Relaxed structures: P63mc AlN(11-20) on R-3m RbTbS2(10-14)

4 cells of AlN(11-20) on 3 of RbTbS2(10-14), with [0001] along [3-2-1-1]; the film is strained by +3.3% and −1.3% in the plane and −0.5% along its normal. The learned potential PET-MAD placed the film on the substrate, for up to three pairs of terminations. DFT then relaxed up to 6 Å on each side of the interface, with the rest of the substrate held and the rest of the film rigid, and the same atoms of each slab alone.

The interface (96 Al, 96 N, 21 Rb, 42 S and 21 Tb atoms), relaxed in r2SCAN+rVV10:
276
Lattice="4.062 8.9391 0 -8.1239 8.9391 0 0 0 51.2" pbc="T T F"
Rb -4.057 6.745 6.849
Rb 0.005 6.745 6.849
Rb -4.057 15.684 6.849
S -6.091 9.431 6.889
S -2.029 9.431 6.889
S 2.033 9.431 6.889
Tb -0.001 2.213 7.322
S -2.03 4.123 7.313
Tb -4.063 11.152 7.322
Tb -0.001 11.152 7.322
S -6.092 13.062 7.313
S -2.03 13.062 7.313
S 0 2.313 9.959
S -4.062 11.252 9.959
S 0 11.252 9.959
Tb -2.032 4.22 10.07
Rb -6.091 8.614 10.064
Rb -2.029 8.614 10.064
Rb 2.033 8.614 10.064
Tb -6.094 13.159 10.07
Tb -2.032 13.159 10.07
S -4.062 6.056 10.285
S 0 6.056 10.285
S -4.062 14.996 10.285
S -2.031 4.152 12.849
S -6.093 13.091 12.849
S -2.031 13.091 12.849
Rb 0 1.556 13.072
Tb -4.062 6.026 13.072
Tb 0 6.026 13.072
Rb -4.062 10.495 13.072
Rb 0 10.495 13.072
Tb -4.062 14.965 13.072
S -6.093 7.899 13.294
S -2.031 7.899 13.294
S 2.031 7.899 13.294
S -4.062 5.998 15.844
S 0 5.998 15.844
S -4.062 14.937 15.844
Rb -2.031 3.402 16.067
Tb -6.093 7.872 16.067
Tb -2.031 7.871 16.067
Tb 2.031 7.871 16.067
Rb -6.093 12.341 16.067
Rb -2.031 12.341 16.067
S 0 0.806 16.289
S -4.062 9.745 16.289
S 0 9.745 16.289
S -6.093 7.844 18.838
S -2.031 7.844 18.838
S 2.031 7.844 18.838
Tb 0 0.778 19.061
Rb -4.062 5.248 19.061
Rb 0 5.248 19.061
Tb -4.062 9.717 19.061
Tb 0 9.717 19.061
Rb -4.062 14.187 19.061
S -2.031 2.652 19.284
S -6.093 11.591 19.284
S -2.031 11.591 19.284
S 0.017 0.754 21.838
S -4.107 9.684 21.802
S 0.042 9.676 21.827
Tb -2.016 2.616 22.042
Rb 2.062 7.057 21.952
Tb -2.016 11.519 22.011
Rb -6.127 7.019 22.109
Rb -2.005 7.139 22.128
Tb -6.115 11.629 22.061
S -0.059 4.51 22.201
S -4.051 4.463 22.252
S -4.019 13.364 22.354
S -1.964 11.32 24.73
Rb -4.294 8.873 24.842
S -6.238 11.73 24.838
S -1.936 2.695 25.042
Tb -0.138 4.778 25.031
S 1.632 6.673 24.951
Rb -8.093 8.986 24.967
Tb -0.043 13.281 25.039
Tb -4 13.062 25.184
Rb -0.005 9.116 25.275
S -2.377 6.392 25.363
S -2.256 14.97 25.368
N 0.213 5.089 27.358
Al -3.517 6.241 27.444
Al 1.167 6.694 27.354
N -3.058 12.198 27.401
N -0.24 13.461 27.373
Al -1.126 2.253 27.461
N -2.299 9.128 27.472
N 2.181 9.548 27.462
Al -1.776 10.854 27.49
Al -2.071 13.803 27.504
N 0.683 2.124 27.574
N 2.968 6.632 27.576
N -4.848 7.491 27.617
Al 1.406 3.746 27.664
Al 3.413 8.317 27.873
Al -4.032 9.028 27.877
N 0.3 7.748 28.818
N -1.781 3.333 28.886
Al -0.948 5.05 28.872
N -2.356 6.32 28.918
Al -1.578 8.063 28.864
Al 1.021 9.513 28.884
N -0.418 10.826 28.855
Al 0.404 12.537 28.881
Al -6.005 7.318 29.04
Al -6.734 10.247 29.036
Al -4.031 11.843 28.976
N -5.487 13.005 29.018
N -7.447 8.526 29.113
N -4.822 10.125 29.081
N -2.734 14.56 29.059
Al -4.628 14.701 29.05
Al -1.144 2.449 30.485
N 0.114 5.181 30.478
Al -3.462 6.195 30.495
Al 0.906 6.912 30.466
N -2.235 8.921 30.491
N 2.125 9.649 30.493
Al -1.46 10.657 30.484
N -2.901 11.907 30.514
N -0.199 13.403 30.487
Al -2.091 13.625 30.546
N 0.755 2.223 30.577
Al 1.546 3.936 30.57
N 2.805 6.685 30.571
N -4.905 7.444 30.587
Al 3.59 8.409 30.619
Al -4.14 9.17 30.608
N -1.755 3.338 32.05
Al -0.957 5.063 32.048
N 0.279 7.802 32.037
N -0.377 10.784 32.042
Al 0.415 12.515 32.048
N -2.395 6.308 32.059
Al -6.029 7.29 32.086
Al -1.615 8.036 32.053
N -7.466 8.542 32.104
Al 1.064 9.533 32.055
N -4.8 10.068 32.099
Al -6.702 10.275 32.09
Al -3.995 11.78 32.069
N -5.446 13.011 32.075
N -2.767 14.51 32.077
Al -4.67 14.735 32.089
N 0.787 2.224 33.612
Al -1.115 2.451 33.612
Al 1.583 3.946 33.611
N 0.137 5.191 33.611
Al -3.495 6.181 33.611
N 2.818 6.694 33.612
Al 0.916 6.92 33.612
N -4.94 7.426 33.611
Al 3.614 8.416 33.611
N -2.259 8.929 33.612
Al -4.162 9.155 33.612
N 2.168 9.661 33.611
Al -1.464 10.651 33.611
N -2.909 11.895 33.611
N -0.228 13.398 33.612
Al -2.13 13.625 33.612
N -1.752 3.342 35.155
Al -0.956 5.064 35.155
N -2.402 6.309 35.155
Al -6.034 7.298 35.155
N 0.279 7.811 35.155
Al -1.623 8.038 35.155
N -7.479 8.543 35.155
Al 1.075 9.533 35.155
N -4.798 10.046 35.155
Al -6.7 10.273 35.155
N -0.371 10.778 35.155
Al -4.003 11.768 35.155
Al 0.408 12.507 35.155
N -5.448 13.013 35.155
N -2.767 14.516 35.155
Al -4.669 14.742 35.155
N 0.787 2.224 36.699
Al -1.115 2.451 36.699
Al 1.583 3.946 36.698
N 0.137 5.191 36.698
Al -3.495 6.181 36.698
N 2.818 6.694 36.699
Al 0.916 6.92 36.699
N -4.94 7.426 36.698
Al 3.614 8.416 36.698
N -2.259 8.929 36.699
Al -4.162 9.155 36.699
N 2.168 9.661 36.698
Al -1.464 10.651 36.698
N -2.909 11.895 36.698
N -0.228 13.398 36.699
Al -2.13 13.625 36.699
N -1.752 3.342 38.242
Al -0.956 5.064 38.242
N -2.402 6.309 38.242
Al -6.034 7.298 38.242
N 0.279 7.811 38.242
Al -1.623 8.038 38.242
N -7.479 8.543 38.242
Al 1.075 9.533 38.242
N -4.798 10.046 38.242
Al -6.7 10.273 38.242
N -0.371 10.778 38.242
Al -4.003 11.768 38.242
Al 0.408 12.507 38.242
N -5.448 13.013 38.242
N -2.767 14.516 38.242
Al -4.669 14.742 38.242
N 0.786 2.228 39.782
Al -1.112 2.45 39.78
Al 1.581 3.948 39.779
N 0.14 5.192 39.782
Al -3.497 6.183 39.779
N 2.817 6.697 39.782
Al 0.919 6.919 39.78
N -4.938 7.427 39.782
Al 3.612 8.417 39.779
N -2.261 8.932 39.782
Al -4.158 9.154 39.78
N 2.171 9.662 39.782
Al -1.466 10.652 39.779
N -2.906 11.896 39.782
N -0.23 13.402 39.782
Al -2.127 13.624 39.78
N -1.745 3.336 41.325
Al -0.959 5.066 41.304
N -2.409 6.311 41.325
Al -6.037 7.301 41.304
N 0.286 7.805 41.325
Al -1.617 8.039 41.306
N -7.487 8.546 41.325
Al 1.072 9.536 41.304
N -4.791 10.04 41.325
Al -6.694 10.274 41.306
N -0.378 10.781 41.325
Al -4.006 11.771 41.304
Al 0.414 12.509 41.306
N -5.456 13.016 41.325
N -2.76 14.51 41.325
Al -4.663 14.744 41.306
N 0.791 2.237 42.877
Al -1.099 2.453 42.913
Al 1.576 3.963 42.913
N 0.141 5.2 42.878
Al -3.502 6.197 42.913
N 2.822 6.707 42.877
Al 0.932 6.923 42.913
N -4.936 7.435 42.878
Al 3.607 8.432 42.913
N -2.256 8.942 42.877
Al -4.146 9.158 42.913
N 2.172 9.67 42.878
Al -1.471 10.667 42.913
N -2.905 11.905 42.878
N -0.225 13.412 42.877
Al -2.115 13.627 42.913
Al -1.151 5.052 44.203
Al -6.228 7.287 44.203
Al -1.497 7.892 44.205
Al 0.88 9.521 44.203
Al -6.574 10.126 44.205
Al -4.197 11.756 44.203
Al 0.534 12.361 44.205
Al -4.543 14.596 44.205
N -1.741 3.382 44.373
N -2.374 6.353 44.372
N 0.29 7.852 44.373
N -7.451 8.588 44.372
N -4.788 10.087 44.373
N -0.343 10.823 44.372
N -5.42 13.058 44.372
N -2.757 14.556 44.373

The strained slab of P63mc AlN(11-20) alone (96 Al and 96 N atoms), relaxed in r2SCAN+rVV10:
192
Lattice="4.062 8.9391 0 -8.1239 8.9391 0 0 0 30.24" pbc="T T F"
N 0.799 2.266 6.664
N 0.168 5.236 6.664
N 2.83 6.735 6.664
N -4.91 7.471 6.664
N -2.247 8.97 6.664
N 2.199 9.705 6.664
N -2.879 11.94 6.664
N -0.216 13.44 6.664
Al -0.991 2.311 6.833
Al 1.396 3.936 6.832
Al -3.682 6.171 6.832
Al 1.04 6.78 6.833
Al 3.427 8.406 6.832
Al -4.037 9.015 6.833
Al -1.651 10.641 6.832
Al -2.006 13.485 6.833
Al -0.957 5.083 8.127
Al -6.035 7.318 8.127
Al -1.603 8.044 8.129
Al 1.074 9.552 8.127
Al -6.681 10.279 8.129
Al -4.004 11.787 8.127
Al 0.428 12.514 8.129
Al -4.649 14.749 8.129
N -1.745 3.36 8.169
N -2.391 6.321 8.167
N 0.286 7.83 8.169
N -7.469 8.556 8.167
N -4.791 10.065 8.169
N -0.36 10.791 8.167
N -5.438 13.026 8.167
N -2.76 14.534 8.17
N 0.797 2.224 9.718
Al -1.105 2.456 9.734
Al 1.584 3.952 9.734
N 0.136 5.197 9.718
Al -3.493 6.187 9.734
N 2.828 6.693 9.718
Al 0.926 6.925 9.734
N -4.941 7.432 9.718
Al 3.615 8.422 9.734
N -2.25 8.928 9.718
Al -4.152 9.16 9.734
N 2.167 9.667 9.718
Al -1.462 10.657 9.734
N -2.91 11.902 9.718
N -0.219 13.398 9.718
Al -2.12 13.63 9.734
N -1.749 3.349 11.265
Al -0.951 5.069 11.258
N -2.393 6.313 11.264
Al -6.028 7.304 11.259
N 0.282 7.819 11.265
Al -1.616 8.043 11.259
N -7.47 8.548 11.264
Al 1.08 9.539 11.258
N -4.795 10.053 11.265
Al -6.693 10.278 11.259
N -0.362 10.783 11.264
Al -3.997 11.774 11.258
Al 0.415 12.513 11.259
N -5.439 13.018 11.264
N -2.764 14.523 11.265
Al -4.662 14.748 11.259
N 0.793 2.229 12.805
Al -1.109 2.455 12.805
Al 1.588 3.951 12.804
N 0.143 5.195 12.804
Al -3.489 6.185 12.804
N 2.824 6.698 12.805
Al 0.922 6.925 12.805
N -4.935 7.43 12.804
Al 3.619 8.42 12.804
N -2.254 8.933 12.805
Al -4.156 9.16 12.805
N 2.174 9.665 12.804
Al -1.458 10.655 12.804
N -2.904 11.9 12.804
N -0.223 13.403 12.805
Al -2.125 13.629 12.805
N -1.746 3.346 14.349
Al -0.95 5.068 14.348
N -2.396 6.313 14.348
Al -6.028 7.303 14.348
N 0.285 7.816 14.349
Al -1.617 8.042 14.349
N -7.473 8.548 14.348
Al 1.081 9.538 14.348
N -4.792 10.05 14.349
Al -6.694 10.277 14.349
N -0.365 10.782 14.348
Al -3.997 11.772 14.348
Al 0.414 12.512 14.349
N -5.442 13.017 14.348
N -2.761 14.52 14.349
Al -4.663 14.746 14.349
N 0.793 2.229 15.892
Al -1.109 2.455 15.892
Al 1.588 3.951 15.891
N 0.143 5.195 15.891
Al -3.489 6.185 15.891
N 2.824 6.698 15.892
Al 0.922 6.925 15.892
N -4.935 7.43 15.891
Al 3.619 8.42 15.891
N -2.254 8.933 15.892
Al -4.156 9.16 15.892
N 2.174 9.665 15.891
Al -1.458 10.655 15.891
N -2.904 11.9 15.891
N -0.223 13.403 15.892
Al -2.125 13.629 15.892
N -1.746 3.346 17.436
Al -0.95 5.068 17.435
N -2.396 6.313 17.435
Al -6.028 7.303 17.435
N 0.285 7.816 17.436
Al -1.617 8.042 17.436
N -7.473 8.548 17.435
Al 1.081 9.538 17.435
N -4.792 10.05 17.436
Al -6.694 10.277 17.436
N -0.365 10.782 17.435
Al -3.997 11.772 17.435
Al 0.414 12.512 17.436
N -5.442 13.017 17.435
N -2.761 14.52 17.436
Al -4.663 14.746 17.436
N 0.792 2.232 18.976
Al -1.106 2.454 18.973
Al 1.587 3.952 18.973
N 0.146 5.196 18.975
Al -3.491 6.187 18.973
N 2.823 6.702 18.976
Al 0.925 6.924 18.973
N -4.932 7.431 18.975
Al 3.618 8.422 18.973
N -2.255 8.936 18.976
Al -4.153 9.159 18.973
N 2.177 9.666 18.975
Al -1.46 10.656 18.973
N -2.901 11.901 18.975
N -0.224 13.406 18.976
Al -2.122 13.628 18.973
N -1.739 3.34 20.518
Al -0.953 5.071 20.497
N -2.404 6.316 20.518
Al -6.031 7.305 20.497
N 0.292 7.809 20.518
Al -1.611 8.044 20.499
N -7.481 8.55 20.518
Al 1.078 9.54 20.497
N -4.785 10.044 20.518
Al -6.689 10.278 20.499
N -0.373 10.785 20.518
Al -4 11.775 20.497
Al 0.42 12.513 20.499
N -5.45 13.02 20.518
N -2.754 14.514 20.518
Al -4.658 14.748 20.499
N 0.796 2.242 22.071
Al -1.094 2.458 22.106
Al 1.582 3.967 22.107
N 0.147 5.204 22.071
Al -3.496 6.202 22.107
N 2.827 6.711 22.071
Al 0.937 6.927 22.106
N -4.931 7.439 22.071
Al 3.613 8.437 22.107
N -2.25 8.946 22.071
Al -4.14 9.162 22.106
N 2.178 9.674 22.071
Al -1.465 10.671 22.107
N -2.9 11.909 22.071
N -0.219 13.416 22.071
Al -2.109 13.632 22.106
Al -1.145 5.056 23.396
Al -6.223 7.291 23.396
Al -1.491 7.896 23.398
Al 0.886 9.526 23.396
Al -6.569 10.131 23.398
Al -4.192 11.761 23.396
Al 0.54 12.365 23.398
Al -4.538 14.6 23.398
N -1.736 3.387 23.566
N -2.368 6.358 23.566
N 0.295 7.856 23.566
N -7.446 8.592 23.566
N -4.782 10.091 23.566
N -0.337 10.827 23.566
N -5.415 13.062 23.566
N -2.751 14.561 23.566
